Relaxed structures from a DFT study of F on O's site in amorphous In-Ga-Zn oxide (In:Ga:Zn = 1:3:2)

They can include metastable forms and reference structures, such as a clean host or a free molecule. Learned potentials proposed many of the starting structures, and made any amorphous part.

A periodic cell (FGa36In12O95Zn24, charge +1), relaxed in r2SCAN:
168
Lattice="12.9185 0 0 0 12.9185 0 0 0 12.9185" pbc="T T T"
O 2.463 2.265 0.047
O 10.739 11.789 0.176
Ga 10.335 4.822 0.29
O 2.097 5.182 0.369
Zn 4.798 8.815 0.483
O 6.676 3.152 0.644
Zn 6.507 1.311 0.677
O 4.731 10.911 0.655
O 7.14 12.355 0.662
Zn 7.442 6.331 0.761
Ga 11.067 1.739 0.888
O 1.326 7.9 0.907
O 11.387 3.555 1.175
O 0.605 10.794 1.159
In 2.679 11.322 1.174
O 11.485 8.126 1.255
O 12.562 0.765 1.428
O 5.494 5.587 1.387
O 9.186 5.623 1.422
O 8.587 9.818 1.401
Ga 12.108 11.908 1.404
In 9.03 12.037 1.365
Zn 1.447 1.588 1.652
O 9.705 1.12 1.94
Ga 5.745 12.004 1.895
Ga 5.619 3.897 2.006
Ga 0.017 7.356 2.088
O 2.555 0.14 2.315
O 4.707 8.4 2.346
Zn 10.274 9.217 2.295
In 2.258 4.77 2.414
O 7.278 7.351 2.382
O 5.939 0.845 2.574
O 0.981 3.16 2.683
O 3.952 3.371 2.703
Ga 12.254 3.972 2.793
O 0.096 5.672 2.773
Ga 5.351 6.764 2.809
Zn 7.065 9.191 2.763
O 11.409 10.845 2.86
O 2.592 10.222 2.956
Zn 8.953 6.503 3.155
Zn 2.842 8.231 3.213
O 5.969 10.77 3.206
O 3.257 6.272 3.405
Zn 0.61 10.294 3.399
O 8.698 11.715 3.411
O 6.684 3.676 3.511
O 0.61 8.347 3.539
Zn 9.97 1.784 3.814
O 9.925 8.092 3.816
Ga 6.684 1.843 3.949
O 11.018 3.528 4.088
Ga 2.4 12.706 4.122
Zn 4.216 10.334 4.151
Ga 10.322 11.611 4.194
Ga 3.717 2.635 4.399
O 5.902 6.335 4.511
O 11.078 0.276 4.606
Zn 7.26 11.252 4.606
O 0.78 11.886 4.6
O 2.318 1.485 4.83
O 8.281 1.643 4.755
O 8.791 5.372 4.774
O 7.374 9.211 4.89
O 3.909 12.05 4.868
Ga 6.997 4.902 4.969
Zn 0.008 7.342 5.036
O 3.896 8.663 5.022
O 5.289 1.916 5.207
Zn 3.283 5.727 5.341
Ga 9.155 8.853 5.273
Ga 10.428 4.737 5.417
O 3.073 3.86 5.609
O 9.963 10.527 5.648
Ga 12.569 12.903 5.626
O 11.658 6.087 5.883
In 5.767 8.06 5.876
O 1.528 6.61 6.094
O 6.744 12.254 6.109
Zn 4.775 0.112 6.211
O 12.535 8.864 6.349
Zn 7.995 0.871 6.494
O 6.262 4.298 6.514
O 12.763 1.479 6.591
In 1.847 2.411 6.721
O 4.208 6.684 6.786
In 2.735 8.175 6.791
O 9.421 8.083 6.902
O 2.255 10.217 6.986
Ga 5.431 2.768 7.123
O 10.341 3.887 7.052
O 9.712 0.382 7.197
Zn 0.398 5.505 7.224
O 6.932 6.916 7.187
O 3.869 1.602 7.328
Ga 0.485 10.142 7.323
O 12.354 11.723 7.316
O 5.499 9.637 7.382
In 11.339 7.658 7.515
Ga 6.428 11.207 7.618
In 10.124 11.341 7.575
In 10.863 2.003 7.67
O 6.817 1.702 7.834
O 0.772 3.792 7.839
In 5.471 5.752 8.113
O 4.88 12.205 8.147
Ga 8.243 7.556 8.222
O 8.129 10.979 8.319
O 4.842 3.839 8.628
In 3.84 10.361 8.614
Zn 0.195 0.073 8.742
Zn 10.559 5.004 8.65
O 12.236 6.288 8.716
F 10.647 9.425 8.712
O 1.638 1.397 8.758
Ga 3.404 0.604 8.854
O 2.979 8.439 8.925
O 9.232 6.268 9.138
O 0.243 9.437 9.089
O 11.991 1.549 9.398
O 9.302 2.234 9.398
Ga 0.42 2.902 9.432
O 2.581 11.893 9.411
Ga 7.58 1.634 9.505
O 7.737 8.405 9.773
O 5.436 6.826 9.936
O 10.344 11.559 9.928
O 11.55 4.001 9.992
Ga 1.572 8.472 10.064
Ga 11.777 10.204 10.136
Ga 8.484 11.443 10.07
Ga 4.888 3.141 10.29
O 7.376 12.912 10.347
O 3.93 1.552 10.372
Ga 6.002 8.526 10.427
O 5.228 10.221 10.351
O 12.811 11.813 10.514
O 6.701 2.84 10.673
Ga 10.419 2.765 10.743
Zn 12.732 5.543 10.654
O 1.135 3.925 10.779
Zn 8.33 6.696 10.782
Ga 1.674 11.469 10.933
O 1.181 6.957 11.016
Zn 11.22 12.699 11.351
O 4.17 4.252 11.538
O 1.816 9.725 11.452
O 11.794 9.098 11.591
O 7.939 10.694 11.616
Zn 5.042 6.03 11.708
In 5.989 11.695 11.717
O 7.091 5.615 11.892
O 10.902 1.522 11.994
Ga 7.481 3.825 12.039
O 9.33 3.79 11.98
Ga 3.432 0.998 12.102
Ga 2.414 3.857 12.055
O 11.446 5.943 12.21
O 9.161 7.76 12.228
O 3.893 7.454 12.349
O 6.428 8.47 12.338
O 2.358 12.437 12.301
Ga 10.962 7.688 12.444
O 5.09 0.486 12.563
Ga 2.203 6.89 12.575
Ga 8.105 9.197 12.635
Zn 0.408 9.338 12.823

A periodic cell (FGa36In12O95Zn24, charge +1), relaxed in HSE06:
168
Lattice="12.9185 0 0 0 12.9185 0 0 0 12.9185" pbc="T T T"
O 2.479 2.256 0.031
O 10.736 11.803 0.195
Ga 10.326 4.819 0.294
O 2.11 5.173 0.367
Zn 4.793 8.804 0.479
O 6.654 3.148 0.648
Zn 6.471 1.303 0.682
O 4.72 10.923 0.669
O 7.144 12.347 0.665
Zn 7.436 6.313 0.771
Ga 11.066 1.735 0.881
O 1.304 7.882 0.884
O 0.609 10.805 1.145
O 11.371 3.551 1.181
In 2.676 11.337 1.186
O 11.479 8.115 1.254
O 12.56 0.768 1.417
O 5.516 5.591 1.421
O 9.184 5.628 1.423
O 8.608 9.826 1.383
Ga 12.114 11.912 1.408
In 9.029 12.047 1.371
Zn 1.448 1.592 1.639
O 9.717 1.11 1.939
Ga 5.759 11.981 1.895
Ga 5.616 3.9 2.021
Ga 0.015 7.35 2.081
O 2.538 0.14 2.324
O 4.664 8.377 2.333
Zn 10.294 9.226 2.295
In 2.256 4.77 2.409
O 7.278 7.377 2.375
O 5.941 0.822 2.576
O 0.982 3.17 2.668
O 3.952 3.377 2.717
Ga 12.254 3.97 2.787
O 0.082 5.668 2.755
Ga 5.394 6.793 2.813
Zn 7.159 9.219 2.785
O 2.588 10.219 2.949
O 11.427 10.85 2.866
Zn 8.95 6.507 3.16
Zn 2.845 8.216 3.224
O 5.984 10.754 3.205
O 3.215 6.253 3.433
Zn 0.621 10.291 3.405
O 8.715 11.675 3.406
O 6.683 3.67 3.519
O 0.604 8.338 3.53
Zn 9.971 1.777 3.816
O 9.889 8.119 3.815
Ga 6.673 1.84 3.947
O 11.024 3.527 4.086
Zn 4.211 10.333 4.136
Ga 2.398 12.712 4.13
Ga 10.333 11.599 4.199
Ga 3.711 2.645 4.412
O 5.927 6.353 4.51
O 11.077 0.262 4.617
Zn 7.262 11.261 4.61
O 0.783 11.893 4.608
O 8.271 1.616 4.738
O 2.324 1.486 4.843
O 8.796 5.359 4.77
O 7.38 9.222 4.914
O 3.903 12.047 4.865
Ga 6.999 4.905 4.969
Zn 0.034 7.343 5.046
O 3.907 8.668 5.035
O 5.286 1.92 5.203
Ga 9.155 8.862 5.295
Ga 10.434 4.73 5.416
Zn 3.253 5.724 5.36
O 3.058 3.854 5.622
Ga 12.571 12.905 5.631
O 9.968 10.531 5.663
O 11.662 6.083 5.875
In 5.768 8.066 5.881
O 1.527 6.631 6.141
O 6.745 12.258 6.114
Zn 4.773 0.117 6.203
O 12.53 8.868 6.347
Zn 8 0.877 6.496
O 6.258 4.302 6.506
O 12.764 1.477 6.593
In 1.849 2.408 6.726
O 4.211 6.685 6.786
In 2.757 8.181 6.804
O 9.423 8.061 6.906
O 10.355 3.878 7.048
O 2.248 10.203 7
Ga 5.44 2.773 7.128
O 9.723 0.395 7.205
Zn 0.382 5.502 7.24
O 6.92 6.928 7.188
O 3.88 1.612 7.331
Ga 0.48 10.136 7.328
O 12.358 11.721 7.317
O 5.496 9.646 7.387
In 11.342 7.658 7.489
Ga 6.427 11.212 7.618
In 10.125 11.359 7.577
In 10.874 2.006 7.675
O 6.829 1.715 7.839
O 0.785 3.789 7.843
In 5.471 5.759 8.104
O 4.875 12.205 8.141
Ga 8.24 7.537 8.223
O 8.132 11 8.314
O 4.87 3.851 8.629
In 3.844 10.37 8.617
Zn 0.196 0.075 8.742
O 1.646 1.392 8.742
Zn 10.534 4.997 8.658
O 12.194 6.291 8.707
F 10.663 9.438 8.69
Ga 3.41 0.605 8.846
O 2.985 8.456 8.929
O 9.171 6.221 9.139
O 0.246 9.432 9.09
O 12.002 1.557 9.387
O 9.304 2.236 9.407
Ga 0.427 2.901 9.428
O 2.595 11.896 9.421
Ga 7.584 1.64 9.51
O 7.741 8.408 9.762
O 5.449 6.843 9.916
O 10.345 11.549 9.93
O 11.539 3.999 9.996
Ga 1.577 8.471 10.061
Ga 11.782 10.199 10.133
Ga 8.487 11.448 10.065
Ga 4.888 3.141 10.283
O 5.238 10.233 10.347
O 7.386 12.915 10.343
O 3.923 1.561 10.361
Ga 6.013 8.54 10.418
O 12.814 11.809 10.511
O 6.696 2.836 10.68
Zn 12.72 5.536 10.66
Ga 10.41 2.771 10.752
O 1.125 3.911 10.787
Zn 8.312 6.7 10.789
Ga 1.677 11.468 10.932
O 1.188 6.95 11.001
O 1.807 9.725 11.44
Zn 11.218 12.69 11.36
O 4.156 4.257 11.511
O 11.789 9.098 11.59
O 7.933 10.695 11.602
Zn 5.03 6.037 11.668
In 6.002 11.694 11.711
O 7.078 5.607 11.897
O 10.902 1.521 11.989
Ga 2.415 3.849 12.05
Ga 7.467 3.821 12.048
O 9.316 3.781 11.996
Ga 3.437 0.986 12.084
O 11.426 5.944 12.211
O 9.159 7.771 12.219
O 3.882 7.445 12.34
O 6.426 8.488 12.328
O 2.368 12.428 12.298
Ga 10.954 7.69 12.445
O 5.1 0.476 12.521
Ga 2.197 6.879 12.566
Ga 8.105 9.204 12.626
Zn 0.411 9.34 12.818

A periodic cell (FGa36In12O95Zn24, charge -1), relaxed in r2SCAN:
168
Lattice="12.9185 0 0 0 12.9185 0 0 0 12.9185" pbc="T T T"
O 2.413 2.27 0.01
Ga 10.334 4.83 0.237
O 2.077 5.183 0.347
O 10.743 11.807 0.288
Zn 4.781 8.787 0.491
O 6.673 3.138 0.624
Zn 6.467 1.301 0.672
Zn 7.426 6.319 0.746
O 4.749 10.898 0.679
O 7.119 12.363 0.668
Ga 11.074 1.766 0.861
O 1.314 7.915 0.91
O 11.423 3.583 1.118
O 0.621 10.839 1.227
In 2.703 11.343 1.171
O 11.424 8.066 1.302
O 5.471 5.572 1.378
O 9.162 5.567 1.395
O 8.551 9.82 1.439
In 9.007 12.07 1.385
O 12.554 0.792 1.468
Ga 12.104 11.932 1.511
Zn 1.445 1.596 1.643
O 9.677 1.186 1.888
Ga 5.777 11.983 1.944
Ga 5.631 3.882 1.992
Ga 0.002 7.37 2.098
O 2.635 0.188 2.263
Zn 10.247 9.206 2.333
In 2.255 4.775 2.395
O 7.277 7.306 2.385
O 4.741 8.392 2.36
O 5.94 0.841 2.588
O 0.984 3.163 2.677
O 3.958 3.371 2.68
O 0.128 5.665 2.712
Ga 12.255 3.982 2.761
Ga 5.331 6.73 2.815
Zn 7.028 9.138 2.791
O 2.633 10.218 2.941
O 11.384 10.818 2.9
Zn 8.968 6.468 3.123
Zn 2.848 8.232 3.225
O 5.989 10.751 3.252
O 3.265 6.274 3.383
Zn 0.643 10.298 3.401
O 8.67 11.84 3.416
O 6.689 3.662 3.501
O 0.611 8.357 3.545
Zn 9.96 1.778 3.785
O 9.927 8.036 3.838
Ga 6.71 1.828 3.961
O 10.983 3.528 4.009
Ga 2.443 12.744 4.066
Zn 4.223 10.331 4.182
Ga 10.295 11.629 4.21
Ga 3.746 2.654 4.387
O 0.788 11.981 4.43
O 11.102 0.29 4.536
O 5.877 6.308 4.517
Zn 7.345 11.168 4.655
O 2.351 1.504 4.804
O 8.297 1.654 4.789
O 8.782 5.362 4.756
O 3.917 12.063 4.849
O 7.379 9.13 4.902
Ga 6.999 4.893 4.962
O 3.875 8.65 5.022
Zn 12.85 7.397 5.063
O 5.305 1.923 5.201
Zn 3.242 5.755 5.347
Ga 9.174 8.771 5.323
Ga 10.433 4.722 5.374
Ga 12.641 0.106 5.536
O 3.077 3.884 5.569
O 9.793 10.523 5.568
O 11.7 6.011 5.765
In 5.744 8.052 5.888
O 1.507 6.635 6.067
O 6.717 12.225 6.096
Zn 4.778 0.116 6.206
O 12.562 8.944 6.322
O 12.724 1.705 6.372
Zn 8.041 0.768 6.507
O 6.28 4.289 6.515
In 1.829 2.468 6.682
O 4.202 6.681 6.804
In 2.702 8.162 6.81
O 10.319 3.874 7.01
O 9.51 8.097 7.004
O 2.291 10.212 6.992
O 9.771 0.27 7.147
Ga 5.463 2.75 7.127
Zn 0.228 5.512 7.106
O 6.947 6.935 7.173
O 12.71 11.96 7.156
O 3.875 1.623 7.306
Ga 0.508 10.265 7.271
O 5.448 9.638 7.377
In 10.843 1.962 7.561
Ga 6.396 11.201 7.63
In 10.238 11.177 7.6
O 6.833 1.658 7.823
O 0.845 3.897 7.829
In 11.444 8.036 7.824
In 5.504 5.75 8.111
O 4.838 12.208 8.145
Ga 8.271 7.509 8.248
O 8.063 10.993 8.348
O 4.878 3.831 8.628
Zn 10.501 5.047 8.583
In 3.808 10.359 8.634
O 1.619 1.44 8.693
O 12.145 6.306 8.654
Zn 0.187 0.08 8.787
Ga 3.368 0.621 8.817
O 2.905 8.444 8.937
O 0.097 9.378 9.025
O 8.996 6.052 9.146
O 11.982 1.606 9.307
O 9.293 2.151 9.384
Ga 0.394 2.966 9.361
O 2.546 11.917 9.409
Ga 7.566 1.587 9.511
F 10.453 8.617 9.64
O 7.684 8.361 9.779
O 11.519 4.028 9.934
O 5.363 6.81 9.938
Ga 1.483 8.488 10.052
Ga 11.589 10.152 10.133
Ga 8.399 11.397 10.096
Ga 4.884 3.131 10.289
O 10.214 11.458 10.278
O 3.897 1.556 10.352
Ga 5.967 8.497 10.441
O 5.151 10.177 10.382
O 7.309 12.893 10.39
O 12.757 11.806 10.473
Zn 12.668 5.57 10.591
Ga 10.452 2.723 10.672
O 6.692 2.813 10.672
O 1.091 3.944 10.757
Zn 8.345 6.708 10.815
Ga 1.607 11.485 10.914
O 1.124 6.967 11.007
O 1.8 9.741 11.417
O 4.144 4.238 11.528
Zn 11.191 12.643 11.452
O 7.78 10.635 11.629
Zn 5.024 6.015 11.719
O 11.856 9.19 11.716
In 5.914 11.685 11.732
O 7.074 5.586 11.891
O 11.003 1.533 11.961
O 9.347 3.745 11.95
Ga 7.502 3.805 12.017
Ga 2.375 3.865 12.02
Ga 3.389 1.001 12.078
O 11.403 5.987 12.157
O 9.15 7.773 12.268
O 2.333 12.426 12.287
O 3.857 7.437 12.363
Ga 10.97 7.75 12.434
O 6.403 8.383 12.364
O 5.039 0.491 12.565
Ga 2.155 6.895 12.557
Ga 8.056 9.183 12.676
Zn 0.456 9.405 12.864

A periodic cell (FGa36In12O95Zn24, charge -1), relaxed in HSE06:
168
Lattice="12.9185 0 0 0 12.9185 0 0 0 12.9185" pbc="T T T"
Ga 10.325 4.834 0.242
O 2.09 5.175 0.343
O 10.745 11.832 0.312
Zn 4.776 8.77 0.489
O 6.655 3.133 0.629
Zn 6.438 1.293 0.675
O 4.743 10.91 0.688
O 7.128 12.359 0.669
Zn 7.416 6.308 0.753
Ga 11.073 1.767 0.858
O 1.298 7.903 0.893
O 11.407 3.585 1.122
O 0.627 10.853 1.217
In 2.705 11.359 1.179
O 11.425 8.06 1.3
O 5.491 5.572 1.411
O 9.156 5.575 1.394
O 8.567 9.825 1.418
In 9.009 12.082 1.389
O 12.553 0.799 1.461
Ga 12.114 11.94 1.519
Zn 1.448 1.603 1.629
O 9.684 1.182 1.887
Ga 5.795 11.963 1.939
Ga 5.629 3.882 2.007
Ga 0.003 7.366 2.094
O 2.627 0.192 2.266
O 4.692 8.368 2.349
Zn 10.265 9.214 2.327
In 2.255 4.777 2.387
O 7.269 7.328 2.379
O 5.948 0.818 2.59
O 0.989 3.173 2.664
O 3.959 3.374 2.694
O 0.124 5.658 2.684
Ga 12.258 3.98 2.754
Ga 5.357 6.751 2.823
Zn 7.118 9.161 2.809
O 2.633 10.218 2.929
O 11.399 10.823 2.903
Zn 8.957 6.471 3.129
Zn 2.847 8.217 3.238
O 6.006 10.735 3.245
O 3.241 6.252 3.406
Zn 0.657 10.297 3.393
O 8.688 11.8 3.406
O 6.688 3.652 3.509
O 0.607 8.349 3.541
Zn 9.963 1.767 3.787
O 9.89 8.059 3.832
Ga 6.702 1.821 3.961
O 10.992 3.515 4
Ga 2.445 12.751 4.067
Zn 4.224 10.327 4.16
Ga 10.307 11.617 4.214
Ga 3.742 2.661 4.4
O 0.793 11.991 4.42
O 11.106 0.274 4.547
O 5.903 6.322 4.517
O 8.788 5.341 4.749
Zn 7.345 11.177 4.66
O 2.359 1.502 4.817
O 8.288 1.621 4.775
O 3.912 12.056 4.844
O 7.385 9.138 4.923
Ga 7.002 4.892 4.962
O 3.887 8.654 5.034
Zn 12.86 7.405 5.084
O 5.302 1.925 5.197
Ga 9.178 8.782 5.339
Ga 10.442 4.702 5.364
Zn 3.211 5.751 5.363
Ga 12.651 0.102 5.537
O 3.063 3.877 5.583
O 9.802 10.526 5.576
O 11.723 5.973 5.722
In 5.746 8.056 5.893
O 1.509 6.659 6.102
O 6.717 12.222 6.106
Zn 4.777 0.115 6.198
O 12.546 8.941 6.342
O 12.729 1.699 6.37
Zn 8.05 0.766 6.514
O 6.276 4.288 6.507
In 1.825 2.468 6.685
O 4.205 6.681 6.802
In 2.725 8.164 6.825
O 10.327 3.856 7.001
O 9.512 8.078 7.005
O 2.282 10.191 7.009
Ga 5.474 2.75 7.132
Zn 0.213 5.515 7.108
O 12.756 11.965 7.146
O 9.783 0.273 7.163
O 6.936 6.938 7.175
O 3.89 1.627 7.308
Ga 0.501 10.258 7.282
O 5.445 9.64 7.384
In 10.857 1.956 7.561
Ga 6.391 11.201 7.636
In 10.244 11.171 7.612
O 6.844 1.666 7.83
O 0.842 3.896 7.825
In 11.431 8.067 7.851
In 5.499 5.754 8.101
O 4.83 12.203 8.14
Ga 8.267 7.496 8.245
O 8.053 11.012 8.358
O 4.902 3.839 8.628
Zn 10.483 5.04 8.576
O 12.112 6.316 8.636
In 3.805 10.364 8.634
O 1.632 1.446 8.68
Zn 0.198 0.085 8.78
Ga 3.374 0.622 8.809
O 2.908 8.456 8.944
O 0.098 9.377 9.036
O 8.976 6.041 9.144
O 11.995 1.614 9.292
O 9.293 2.152 9.399
Ga 0.395 2.971 9.354
O 2.553 11.921 9.415
Ga 7.568 1.592 9.52
F 10.451 8.611 9.664
O 7.678 8.354 9.767
O 11.506 4.028 9.933
O 5.369 6.825 9.915
Ga 1.486 8.491 10.054
Ga 11.58 10.165 10.134
Ga 8.403 11.412 10.101
O 3.898 1.558 10.343
Ga 4.884 3.13 10.28
O 10.205 11.455 10.332
Ga 5.97 8.509 10.431
O 5.149 10.185 10.378
O 7.312 12.901 10.396
O 12.762 11.815 10.473
Zn 12.653 5.572 10.588
Ga 10.439 2.739 10.682
O 6.686 2.813 10.679
O 1.082 3.938 10.757
Zn 8.329 6.71 10.814
Ga 1.607 11.486 10.912
O 1.125 6.966 10.998
O 1.792 9.745 11.411
O 4.129 4.24 11.5
Zn 11.2 12.651 11.466
O 7.757 10.629 11.612
Zn 5.009 6.02 11.676
O 11.85 9.197 11.719
In 5.917 11.68 11.726
O 7.061 5.582 11.891
O 11 1.546 11.96
O 9.332 3.748 11.963
Ga 7.487 3.805 12.027
Ga 2.371 3.86 12.01
Ga 3.393 0.991 12.061
O 11.383 5.993 12.156
O 9.145 7.782 12.261
O 2.344 12.418 12.283
O 3.845 7.426 12.352
Ga 10.962 7.757 12.433
O 6.398 8.395 12.354
O 5.044 0.479 12.535
Ga 2.147 6.886 12.55
Ga 8.052 9.187 12.664
O 2.424 2.263 12.908
Zn 0.456 9.408 12.861
